Relaxed structures: amorphous SiO2/HfO2 with an oxide layer of 75% P and 25% B

Each slab has the added oxide between SiO2 below and HfO2 above. Learned potentials melted, quenched and relaxed it. DFT then relaxed only its middle, for up to 12 steps.

A slab (B2Hf24O114P6Si24), relaxed in r2SCAN:
170
Lattice="10.5 0 0 0 10.5 0 0 0 30" pbc="T T F"
O 1.002 2.716 5.336
O 2.104 0.169 5.399
O 2.278 7.878 5.358
O 9.487 4.816 5.453
O 1.642 5.239 5.465
O 3.65 2.209 5.601
O 10.461 9.365 5.661
Si 0.465 4.179 5.878
Si 1.547 9.244 5.94
Si 2.14 1.703 5.951
O 4.192 6.049 6.043
O 9.032 7.354 6.044
O 7.857 9.764 6.007
O 6.905 5.936 6.101
Si 2.596 6.413 6.063
O 5.622 3.816 6.2
Si 8.516 5.862 6.314
O 6.033 1.217 6.373
Si 4.952 2.414 6.549
Si 9.152 8.893 6.472
Si 5.515 5.344 6.716
Si 6.982 0.121 7.075
O 0.287 3.91 7.468
O 1.738 9.137 7.543
O 2.01 1.713 7.587
O 2.138 6.531 7.618
O 8.753 5.523 7.878
O 6.092 9.52 7.905
O 8.085 0.843 8.059
O 4.447 2.524 8.099
O 9.304 9.105 8.108
O 5.449 5.414 8.352
Si 2.284 7.912 8.44
O 3.814 0.083 8.467
Si 3.244 1.565 8.629
Si 9.769 4.477 8.569
O 3.886 8.082 8.689
Si 4.805 9.402 8.876
Si 8.956 10.366 9.057
O 9.006 3.312 9.445
O 1.359 7.92 9.732
O 10.292 0.422 9.835
O 0.023 5.224 9.804
Si 5.61 5.261 9.935
O 2.888 1.844 10.156
O 7.104 4.778 10.249
O 7.95 9.988 10.28
O 5.22 9.616 10.398
O 4.712 4.095 10.61
Si 7.94 3.471 10.681
O 5.201 6.661 10.653
O 7.253 2.004 10.823
O 2.337 4.938 10.839
Si 0.8 5.23 11.207
Si 1.357 7.978 11.337
Si 0.084 0.294 11.457
Si 7.698 0.576 11.469
Si 3.577 4.379 11.718
Si 2.841 1.567 11.754
O 2.91 7.861 11.75
O 0.576 9.292 11.827
O 0.563 6.688 11.884
O 1.268 1.245 12.014
Si 4.333 7.1 11.969
Si 5.113 9.862 11.987
O 3.825 0.351 12.217
O 9.171 0.689 12.187
O 8.364 3.821 12.223
O 6.503 0.086 12.441
O 0.475 4.207 12.428
O 3.258 2.976 12.466
O 5.16 8.349 12.616
O 4.019 5.642 12.674
Hf 9.574 3.991 13.703
O 9.782 2.266 14.599
O 5.513 6.709 14.685
O 4.543 9.512 14.814
O 9.5 5.631 14.916
O 7.752 8.878 14.853
O 9.639 10.439 15.151
O 2.317 1.276 15.339
B 10.026 1.255 15.438
Hf 5.935 8.473 15.613
O 5.896 4.505 15.83
O 9.909 8.025 15.773
P 8.898 9.247 15.802
P 5.161 5.823 15.882
O 4.915 1.749 16.02
O 3.651 5.642 15.982
P 9.673 6.451 16.23
Hf 3.846 0.107 16.262
O 0.229 1.438 16.613
P 1.724 1.925 16.586
O 1.743 3.442 16.602
O 7.778 2.615 16.94
O 0.498 6.039 16.865
O 2.414 9.137 16.886
O 8.437 6.456 17.066
O 5.688 6.722 17.071
Hf 5.618 3.017 17.228
O 8.358 9.583 17.165
O 5.513 9.661 17.19
Hf 2.351 5.221 17.512
O 2.561 1.315 17.746
O 4.172 4.175 18.242
P 8.233 3.195 18.281
O 2.754 7.098 18.293
P 2.177 8.516 18.264
O 9.545 3.963 18.381
O 5.668 1.511 18.644
O 7.065 4.176 18.602
O 0.656 8.413 18.618
Hf 6.861 10.004 18.797
Hf 6.886 6.306 18.987
O 0.456 1.266 19.138
O 6.558 8.198 19.234
O 8.218 2.041 19.314
O 2.866 9.464 19.285
O 1.832 4.7 19.378
O 8.79 6.444 19.815
Hf 2.147 0.792 19.901
O 8.649 9.807 19.896
B 5.704 1.552 20.035
Hf 10.434 4.797 20.087
Hf 9.965 8.164 20.243
O 3.131 2.442 20.265
Hf 3.974 4.197 20.292
O 5.5 5.742 20.264
O 5.944 0.256 20.495
Hf 9.589 1.073 20.471
O 5.615 2.776 20.672
O 0.607 6.569 20.789
O 0.564 9.981 20.823
O 10.473 2.986 20.877
O 2.183 1.175 22.372
O 7.43 1.171 22.36
O 2.186 4.673 22.378
O 7.433 4.678 22.362
O 2.183 8.168 22.371
O 7.431 8.169 22.366
O 4.903 1.163 22.56
O 10.158 1.173 22.561
O 4.908 4.666 22.569
O 10.16 4.67 22.566
O 4.907 8.164 22.566
O 10.158 8.171 22.56
Hf 6.019 2.915 22.843
Hf 6.021 9.916 22.849
Hf 0.776 2.921 22.86
Hf 0.777 6.421 22.857
Hf 6.025 6.416 22.854
Hf 0.774 9.92 22.851
Hf 8.686 1.17 23.945
Hf 8.686 4.67 23.948
Hf 8.689 8.17 23.948
Hf 3.439 1.163 23.956
Hf 3.442 4.663 23.962
Hf 3.439 8.162 23.957
O 2.147 2.915 24.335
O 7.394 2.922 24.311
O 2.147 6.422 24.334
O 7.396 6.421 24.327
O 2.147 9.92 24.323
O 7.395 9.926 24.318
O 4.59 2.91 24.379
O 9.834 2.919 24.381
O 4.59 6.412 24.384
O 9.836 6.422 24.375
O 4.59 9.912 24.382
O 9.836 9.92 24.374

A slab (B2Hf24O114P6Si24), relaxed in r2SCAN:
170
Lattice="10.5 0 0 0 10.5 0 0 0 30" pbc="T T F"
O 3.56 4.599 5.197
O 1.228 3.155 5.4
O 5.62 2.829 5.523
O 6.222 5.467 5.451
O 1.014 5.761 5.55
O 0.452 0.403 5.794
Si 5.069 4.354 5.843
Si 2.032 4.522 5.849
O 6.392 0.08 5.908
O 8.871 6.285 5.865
O 6.923 8.059 5.972
O 0.21 8.219 6.055
Si 7.275 6.494 6.206
Si 0.953 1.858 6.361
Si 10.4 6.647 6.351
Si 6.131 1.59 6.475
Si 10.399 9.663 6.727
Si 7.186 9.444 6.787
O 8.786 9.761 6.897
O 2.431 1.623 6.97
O 7.603 1.926 7.034
O 10.278 2.245 7.415
O 4.848 4.446 7.45
O 2.263 4.556 7.461
O 5.017 1.381 7.628
O 8.531 4.134 7.79
O 7.056 6.276 7.797
Si 8.781 2.547 7.922
O 0.083 6.417 7.961
Si 3.51 1.493 8.162
O 0.661 9.747 8.173
O 6.623 9.384 8.322
Si 3.548 4.322 8.419
Si 7.683 5.137 8.728
O 3.064 0.186 8.972
O 3.448 2.837 9.067
Si 1.563 10.262 9.417
O 8.629 2.096 9.453
Si 10.324 6.046 9.506
O 6.57 4.42 9.632
O 3.629 5.375 9.617
O 8.761 5.742 9.742
Si 6.566 9.37 9.946
O 0.654 4.74 10.035
O 0.826 1.044 10.096
O 7.442 8.099 10.496
O 5.07 9.086 10.538
O 7.07 0.302 10.553
O 0.069 7.247 10.561
O 1.816 9.168 10.569
Si 8.015 1.586 10.86
Si 3.81 5.298 11.229
Si 6.551 4.292 11.254
Si 0.377 1.339 11.632
O 7.277 2.867 11.581
Si 0.952 4.433 11.618
O 4.995 4.288 11.676
O 4.052 6.823 11.655
O 9.272 1.1 11.776
O 2.501 4.708 11.938
O 7.149 5.675 11.886
Si 7.374 7.296 11.925
Si 4.659 8.297 11.907
O 0.639 2.896 12.001
Si 10.352 7.109 12.178
Si 1.877 9.31 12.186
O 0.108 5.522 12.496
O 1.232 0.28 12.553
O 8.831 7.514 12.627
O 3.444 9.123 12.642
O 6.089 8.002 12.691
O 0.94 8.136 12.823
O 5.901 0.942 14.294
O 10.018 6.553 15.042
O 8.265 3.538 15.54
P 6.085 1.044 15.721
B 8.919 7.108 15.672
O 10.048 1.696 15.939
B 0.307 6.149 16.093
O 7.871 6.39 16.105
O 9.171 8.4 16.142
O 7.627 1.136 16.183
P 8.707 2.306 16.31
O 5.514 2.442 16.335
O 1.475 6.878 16.273
O 2.562 0.627 16.448
O 5.442 0.015 16.671
O 3.411 8.232 16.827
O 10.337 5.261 16.993
Hf 8.416 4.865 17.252
Hf 0.938 1.058 17.355
P 2.575 7.05 17.352
O 3.37 5.778 17.475
P 9.096 8.939 17.599
Hf 3.709 10.001 17.629
O 10.181 10.006 17.635
O 8.737 2.817 17.766
P 5.325 2.912 17.809
O 7.665 9.419 17.782
O 3.919 3.373 18.012
O 6.336 4.066 18.012
O 0.959 2.8 18.36
O 2.054 7.474 18.732
O 9.353 7.893 18.679
O 5.594 1.717 18.805
O 2.106 0.108 18.887
O 8.242 5.668 19.152
O 4.867 9.455 19.297
Hf 3.46 4.975 19.416
O 1.33 5.139 19.395
Hf 6.835 10.238 19.419
O 8.52 0.744 19.493
O 5.096 6.369 19.495
P 1.057 3.616 19.668
Hf 6.594 4.897 20.029
O 2.37 3.256 20.347
O 10.242 3.464 20.417
O 4.824 3.918 20.44
O 7.021 8.583 20.526
Hf 8.702 7.267 20.596
O 0.329 8.736 20.742
Hf 8.86 2.047 20.848
O 7.228 3.23 20.807
Hf 1.498 7.13 20.764
Hf 4.882 7.878 20.772
Hf 1.654 10.274 20.817
Hf 5.027 2.011 20.955
O 3.004 8.663 21.016
O 3.295 6.129 21.218
O 6.604 0.766 21.273
O 3.459 0.855 21.326
O 10.263 6.222 21.322
O 0.009 0.859 21.366
O 7.04 6.221 21.397
O 1.62 2.128 22.977
O 5.123 2.132 22.974
O 8.614 2.135 22.978
O 1.637 7.377 22.97
O 5.13 7.381 22.97
O 8.622 7.382 22.976
O 1.629 4.85 23.169
O 5.129 4.853 23.172
O 8.629 4.856 23.179
O 1.625 10.102 23.166
O 5.129 10.105 23.165
O 8.627 10.105 23.168
Hf 3.377 0.72 23.454
Hf 6.877 0.724 23.457
Hf 10.376 0.718 23.459
Hf 3.38 5.969 23.456
Hf 6.877 5.972 23.462
Hf 10.381 5.966 23.459
Hf 1.627 3.382 24.562
Hf 5.125 3.382 24.562
Hf 8.624 3.383 24.566
Hf 1.631 8.63 24.555
Hf 5.13 8.634 24.554
Hf 8.628 8.635 24.559
O 3.376 2.088 24.929
O 6.87 2.09 24.934
O 10.371 2.086 24.932
O 3.384 7.339 24.927
O 6.874 7.341 24.934
O 10.386 7.337 24.926
O 3.375 4.532 24.987
O 6.875 4.533 24.991
O 10.381 4.528 24.992
O 3.378 9.781 24.979
O 6.88 9.784 24.982
O 10.379 9.777 24.985

A slab (B2Hf24O114P6Si24), relaxed in r2SCAN:
170
Lattice="10.5 0 0 0 10.5 0 0 0 30" pbc="T T F"
O 8.038 7.598 5.257
O 1.297 8.131 5.342
O 9.515 9.741 5.279
O 1.598 0.231 5.507
O 1.614 5.299 5.46
O 8.597 4.931 5.642
O 6.602 9.758 5.736
O 2.584 2.646 5.756
Si 0.568 9.525 5.84
Si 8.099 9.102 5.886
O 4.185 0.449 6.217
Si 8.619 6.443 6.221
Si 1.216 6.733 6.183
Si 2.69 1.112 6.339
O 0.085 3.268 6.254
Si 1.607 3.85 6.264
O 10.165 6.702 6.622
Si 9.147 3.828 6.718
O 7.977 2.748 6.884
Si 5.559 10.349 6.875
O 2.138 6.81 7.518
O 8.351 9.051 7.498
O 0.426 9.484 7.466
O 6.371 1.012 7.622
O 7.773 6.522 7.593
O 2.039 4.202 7.783
O 2.243 1.185 7.909
O 9.152 0.88 8.084
Si 7.746 1.691 8.079
O 5.19 9.317 8.107
O 9.245 4.48 8.226
Si 9.56 9.828 8.254
Si 2.451 5.575 8.531
Si 8.066 5.465 8.774
O 4.051 5.562 8.776
O 6.657 4.666 8.853
Si 2.37 0.733 9.438
O 7.538 2.106 9.649
Si 4.865 9.751 9.637
Si 5.292 5.055 9.663
O 3.252 9.889 9.655
O 9.42 9.28 9.766
O 5.401 0.705 10.039
O 1.773 5.812 9.978
O 0.935 0.386 10.118
O 8.505 6.118 10.147
O 2.921 1.965 10.319
O 4.886 3.808 10.587
O 5.571 8.712 10.644
O 5.569 6.224 10.734
Si 6.707 1.271 10.783
Si 8.819 9.512 11.253
O 7.549 10.486 11.284
O 1.314 3.699 11.423
Si 1.376 5.321 11.476
Si 5.234 7.498 11.634
Si 0.881 0.108 11.725
Si 2.372 2.516 11.739
Si 8.944 6.469 11.652
O 10.484 6.063 11.848
O 8.617 8.041 11.888
O 6.258 2.19 12.04
O 1.73 9.242 12.048
Si 5.14 3.364 12.126
O 3.67 7.78 12.051
O 9.892 10.3 12.175
O 1.532 1.352 12.502
O 3.65 2.946 12.656
O 2.375 5.605 12.715
O 8.082 5.621 12.719
P 3.131 9.089 12.726
O 4.045 10.224 12.667
O 5.997 7.195 13.035
O 5.69 4.539 13.088
Si 6.667 5.766 13.48
O 2.742 8.667 14.188
O 0.562 3.788 14.378
Hf 2.178 5.087 14.614
B 1.659 8.074 14.779
O 0.435 8.809 14.91
O 6.897 5.706 15.081
O 1.736 6.88 15.344
O 3.622 4.303 15.578
P 0.521 3.251 15.825
O 1.659 2.261 16.002
O 9.688 2.755 16.369
O 9.063 5.562 16.413
P 7.646 6.137 16.394
O 7.7 7.66 16.434
P 0.072 9.163 16.377
O 1.028 4.562 16.583
O 9.327 9.96 16.651
O 1.395 9.914 16.772
Hf 3.426 2.972 17.094
O 10.445 7.928 17.257
O 5.192 2.373 17.63
O 6.824 5.586 17.572
O 3.019 1.006 17.692
Hf 0.134 5.871 17.946
P 1.704 0.371 18.011
O 0.495 1.238 18.229
Hf 8.433 8.602 18.199
Hf 9.184 2.207 18.333
O 7.723 0.753 18.816
O 2.714 3.676 18.774
O 8.931 6.695 18.845
O 6.483 8.432 18.787
O 7.595 3.295 18.946
O 10.151 4.061 18.905
O 1.61 6.585 19.049
O 1.907 9.985 19.224
Hf 5.964 1.931 19.392
Hf 7.656 5.228 19.473
O 9.234 9.312 19.825
O 4.92 10.175 19.763
O 5.262 3.863 19.988
P 5.636 8.825 20.003
O 4.497 7.82 20.227
O 9.562 1.891 20.433
O 4.181 1.761 20.56
Hf 3.139 3.466 20.666
B 5.239 5.021 20.69
Hf 2.649 6.976 20.677
Hf 2.973 0.155 20.815
Hf 8.399 0.285 20.819
Hf 10.247 3.762 20.979
O 8.941 5.076 20.989
O 3.978 5.387 21.049
O 6.389 5.659 20.998
O 6.865 1.549 21.244
O 1.77 1.83 21.216
O 1.469 4.944 21.229
O 6.64 8.994 21.165
O 2.038 8.755 21.321
O 2.941 3.499 22.903
O 8.193 3.498 22.907
O 2.943 6.999 22.9
O 8.195 6.997 22.905
O 2.943 10.499 22.901
O 8.193 10.498 22.905
O 0.413 3.499 23.098
O 5.663 3.497 23.097
O 0.414 6.999 23.097
O 5.667 6.997 23.096
O 0.414 10.498 23.094
O 5.665 10.499 23.098
Hf 1.529 1.75 23.384
Hf 6.78 1.749 23.39
Hf 1.528 5.25 23.384
Hf 6.78 5.247 23.388
Hf 1.53 8.749 23.382
Hf 6.781 8.748 23.387
Hf 4.192 3.496 24.488
Hf 9.443 3.498 24.491
Hf 4.193 6.997 24.484
Hf 9.444 6.998 24.49
Hf 4.193 10.497 24.487
Hf 9.446 10.497 24.488
O 0.091 1.747 24.911
O 5.34 1.747 24.914
O 2.898 1.75 24.859
O 8.149 1.75 24.865
O 0.09 5.249 24.912
O 5.338 5.246 24.91
O 8.148 5.25 24.863
O 2.897 5.253 24.858
O 0.091 8.748 24.91
O 5.34 8.747 24.91
O 2.898 8.752 24.857
O 8.149 8.751 24.863

A slab (B2Hf24O114P6Si24), relaxed in r2SCAN:
170
Lattice="10.5 0 0 0 10.5 0 0 0 30" pbc="T T F"
O 3.55 8.438 5.289
O 6.117 7.909 5.35
O 8.722 7.001 5.521
O 0.806 8.001 5.483
O 2.307 5.9 5.73
O 5.354 0.035 5.948
Si 2.321 7.546 5.911
O 6.654 5.325 5.991
Si 4.986 8.916 5.975
Si 7.18 6.887 6.081
O 6.625 2.439 6.352
Si 10.06 7.42 6.387
O 7.717 10.283 6.816
Si 6.469 0.862 6.873
O 0.992 3.598 6.924
Si 6.401 3.985 6.934
Si 1.484 5.181 6.978
O 0.138 6.085 7.148
O 9.618 8.591 7.439
O 4.889 4.062 7.503
O 2.421 7.739 7.526
O 7.299 7.582 7.566
O 4.834 8.659 7.581
Si 8.091 9.01 7.804
O 7.447 4.266 8.133
O 2.571 5.163 8.204
Si 1.266 2.675 8.259
O 0.709 1.144 8.371
O 2.889 2.609 8.45
Si 3.432 8.661 8.376
O 2.777 10.134 8.368
O 6.251 1.048 8.497
Si 3.678 4.028 8.57
Si 1.602 0.161 9.306
O 7.826 9.528 9.293
O 0.673 3.474 9.549
Si 7.546 4.734 9.66
Si 6.638 0.03 9.779
O 8.835 5.691 9.821
O 3.441 8.15 9.895
O 0.651 9.506 9.894
O 4.075 4.445 10.094
O 6.293 5.605 10.108
O 5.462 9.571 10.352
O 2.358 0.847 10.566
O 7.604 3.467 10.647
O 0.324 7.031 10.792
O 7.191 0.931 10.98
O 9.684 1.979 11.041
Si 0.244 3.21 11.083
Si 5.013 5.375 11.073
Si 4.548 8.425 11.059
Si 9.661 5.977 11.168
Si 0.337 8.589 11.154
Si 8.121 2.16 11.425
O 4.831 6.926 11.546
O 10.166 4.566 11.719
O 9.386 9.004 11.761
Si 2.54 1.615 11.957
O 1.439 2.756 12.059
O 3.976 2.261 12.217
O 5.334 4.483 12.403
O 8.749 6.677 12.35
O 1.429 8.783 12.351
O 3.87 9.212 12.354
O 2.629 5.521 12.456
O 6.999 8.548 12.493
P 8.395 8.18 12.692
O 8.041 2.38 13.014
O 2.301 0.487 13.136
P 2.565 9.463 13.135
Si 4.615 3.328 13.261
P 2.348 5.11 13.846
O 9.002 0.476 14.079
B 8.329 1.661 14.138
O 8.961 8.379 14.132
O 0.968 4.577 14.223
O 5.528 2.477 14.255
O 3.486 3.992 14.307
O 2.586 8.986 14.533
O 2.545 6.163 14.995
Si 8.905 9.722 15.142
O 7.874 2.131 15.344
Si 6.319 2.389 15.679
O 9.079 5.319 15.748
O 7.356 9.729 15.696
O 4.935 9.228 15.842
Hf 0.666 5.588 16.094
Hf 3.227 7.974 16.242
O 10.025 9.661 16.223
O 4.567 6.405 16.32
O 6.875 6.428 16.31
O 5.77 1.015 16.425
O 5.965 3.749 16.466
P 6.065 9.973 16.512
O 1.929 3.986 16.727
O 1.272 7.451 16.693
P 8.312 6.062 16.825
Hf 3.834 4.43 16.883
B 5.722 6.294 17.03
O 8.962 7.376 17.09
O 0.126 5.29 17.931
O 3.443 8.617 18.018
Hf 10.403 8.562 17.997
O 6.261 9.551 17.953
O 4.399 3.038 18.176
O 8.083 5.281 18.154
O 5.585 5.783 18.283
O 1.282 10.081 18.397
O 7.619 2.367 18.457
O 3.033 5.423 18.486
O 1.984 2.018 18.716
Hf 6.46 3.891 18.754
Hf 1.377 4.083 18.849
O 8.862 9.438 18.811
P 1.277 0.77 19.316
O 10.426 7.259 19.559
O 10.399 1.127 19.769
Hf 7.262 9.238 19.778
O 4.702 0.503 19.919
Hf 3.774 9.164 19.91
O 10.19 3.901 19.976
Hf 9.188 5.863 20.01
Hf 3.914 2.331 20.056
Hf 8.766 2.271 20.063
Hf 4.149 6.05 20.119
O 5.235 7.855 20.051
O 5.103 4.024 20.303
O 2.228 0.416 20.49
O 2.489 3.925 20.534
O 7.684 4.05 20.466
O 2.722 7.436 20.519
O 7.804 7.365 20.465
O 7.627 0.569 20.566
O 3.681 2.253 22.165
O 8.93 2.25 22.163
O 3.682 5.742 22.163
O 8.93 5.747 22.163
O 3.684 9.243 22.159
O 8.936 9.245 22.163
O 1.151 2.246 22.354
O 6.401 2.247 22.357
O 1.152 5.744 22.354
O 6.402 5.745 22.36
O 1.156 9.246 22.361
O 6.407 9.244 22.352
Hf 2.268 0.497 22.644
Hf 7.519 0.497 22.64
Hf 2.271 3.996 22.646
Hf 7.52 3.996 22.646
Hf 2.271 7.494 22.641
Hf 7.523 7.495 22.645
Hf 10.182 2.246 23.748
Hf 10.184 5.745 23.749
Hf 4.936 9.243 23.743
Hf 4.933 2.245 23.75
Hf 4.933 5.744 23.751
Hf 10.183 9.244 23.75
O 3.636 0.498 24.115
O 8.884 0.499 24.116
O 3.637 4.003 24.124
O 8.888 4.003 24.121
O 3.64 7.496 24.114
O 8.89 7.497 24.12
O 0.827 0.497 24.173
O 6.078 0.493 24.165
O 0.831 3.993 24.171
O 6.082 3.992 24.175
O 0.833 7.493 24.171
O 6.083 7.497 24.172

A slab (B2Hf24O114P6Si24), relaxed in r2SCAN:
170
Lattice="10.5 0 0 0 10.5 0 0 0 30" pbc="T T F"
O 10.174 3.996 5.246
O 0.719 6.55 5.314
O 10.313 9.225 5.407
O 7.575 3.194 5.548
O 9.475 1.37 5.637
O 2.319 4.42 5.625
O 6.128 1.006 5.724
O 4.923 3.544 5.899
Si 0.816 5 5.878
Si 9.132 2.937 5.955
Si 0.765 8.012 6.018
O 2.261 8.677 6.078
Si 6.217 2.586 6.225
O 4.152 6.164 6.167
Si 10.264 0.127 6.291
O 5.412 8.695 6.301
Si 3.755 4.588 6.397
O 3.888 0.28 6.477
O 1.303 0.606 6.507
Si 5.433 10.312 6.618
Si 2.505 10.096 6.88
Si 4.936 7.294 7.043
O 0.504 5.069 7.476
O 6.242 6.45 7.49
O 9.269 3.171 7.559
O 0.287 7.834 7.562
O 9.679 10.195 7.754
O 6.409 2.52 7.85
O 8.171 8.088 7.912
O 3.454 4.271 7.961
O 6.099 10.469 8.101
Si 9.75 4.507 8.344
O 4.032 7.667 8.348
Si 9.619 8.668 8.312
O 8.523 5.543 8.47
Si 7.463 6.754 8.483
O 2.544 9.824 8.472
Si 6.594 1.3 8.912
Si 3.313 8.715 9.356
O 8.121 1.184 9.488
Si 3.199 4.128 9.533
O 10.236 4.172 9.832
O 2.104 2.917 9.885
O 6.84 7.053 9.936
O 9.81 8.401 9.88
O 5.67 1.534 10.212
O 4.665 4.104 10.257
O 2.49 5.4 10.275
O 2.207 8.076 10.344
O 4.43 9.406 10.3
Si 0.686 3.2 10.709
Si 8.774 1.158 10.993
O 10.236 1.913 11.052
Si 9.476 8.651 11.441
Si 6.818 7.063 11.548
O 8.915 10.147 11.528
Si 6.007 1.599 11.806
Si 5.088 4.417 11.813
Si 2.282 5.237 11.89
Si 1.922 8.138 11.941
Si 4.674 9.336 11.903
O 7.618 1.738 11.966
O 6.253 5.567 11.96
O 8.347 7.562 11.971
O 1.17 4.032 12.054
O 5.758 8.143 12.154
O 0.408 8.668 12.223
O 5.29 0.257 12.425
O 5.456 2.976 12.455
O 1.835 6.63 12.536
O 3.715 4.876 12.565
O 3.201 8.969 12.564
O 8.288 4.093 13.7
O 7.897 0.636 14.916
P 8.963 4.115 14.968
O 10.366 3.357 15.074
B 1.075 3.88 15.537
O 1.244 5.291 15.51
O 9.285 5.607 15.523
O 2.125 3.121 15.985
O 8.134 8.82 16.131
O 8.115 3.523 16.197
O 2.772 9.634 16.234
P 8.064 10.448 16.178
P 0.072 5.762 16.454
B 6.914 8.699 16.798
O 6.6 10.085 17.029
O 0.145 7.116 17.063
O 9.046 0.486 17.203
O 1.206 1.193 17.216
O 3.73 1.572 17.222
O 6.475 1.961 17.19
P 2.369 2.185 17.233
O 6.187 7.698 17.209
P 6.997 3.376 17.277
O 5.882 4.396 17.299
O 10.498 4.54 17.373
P 2.819 9.034 17.55
O 3.326 7.615 17.742
Hf 5.451 0.753 18.513
O 2.154 3.041 18.542
O 1.51 9.181 18.481
Hf 0.025 0.566 18.697
O 7.618 3.562 18.695
O 3.88 9.729 18.677
Hf 5.098 7.605 18.904
O 4.114 5.751 19.129
O 9.879 2.372 19.241
O 9.416 5.918 19.222
O 1.397 5.971 19.168
O 9.473 9.349 19.165
Hf 0.093 7.582 19.258
O 4.738 2.447 19.409
Hf 0.262 4.253 19.387
Hf 5.511 4.362 19.477
O 6.485 6.286 19.639
O 6.283 9.119 19.659
O 7.024 0.983 19.817
O 1.592 0.755 20.145
Hf 2.965 2.42 20.522
Hf 8.202 2.469 20.524
Hf 8.002 9.592 20.546
Hf 2.758 5.936 20.589
Hf 2.688 9.529 20.584
Hf 8.069 5.798 20.662
O 1.655 4.049 20.817
O 1.384 7.91 20.785
O 3.994 7.777 20.867
O 6.867 4.062 20.967
O 9.419 4.189 21.05
O 8.967 7.705 21.015
O 3.966 0.615 21.095
O 9.202 0.693 21.095
O 4.106 4.231 21.089
O 2.869 2.457 22.704
O 8.119 2.459 22.708
O 2.86 5.943 22.707
O 8.11 5.943 22.708
O 2.867 9.447 22.706
O 8.119 9.447 22.706
O 0.143 2.449 22.898
O 5.394 2.452 22.901
O 0.137 5.945 22.903
O 5.386 5.951 22.907
O 0.143 9.443 22.895
O 5.389 9.448 22.902
Hf 4.279 0.701 23.19
Hf 9.53 0.696 23.189
Hf 4.273 4.199 23.193
Hf 9.52 4.196 23.194
Hf 4.273 7.698 23.194
Hf 9.525 7.694 23.191
Hf 1.61 2.448 24.286
Hf 6.861 2.451 24.291
Hf 1.605 5.943 24.29
Hf 6.857 5.949 24.294
Hf 1.609 9.444 24.286
Hf 6.859 9.448 24.288
O 0.462 0.694 24.713
O 2.901 0.7 24.655
O 5.713 0.7 24.716
O 8.152 0.701 24.655
O 0.455 4.195 24.72
O 2.897 4.197 24.664
O 5.706 4.199 24.722
O 8.147 4.199 24.669
O 0.458 7.697 24.719
O 2.897 7.696 24.661
O 5.708 7.703 24.724
O 8.149 7.696 24.659
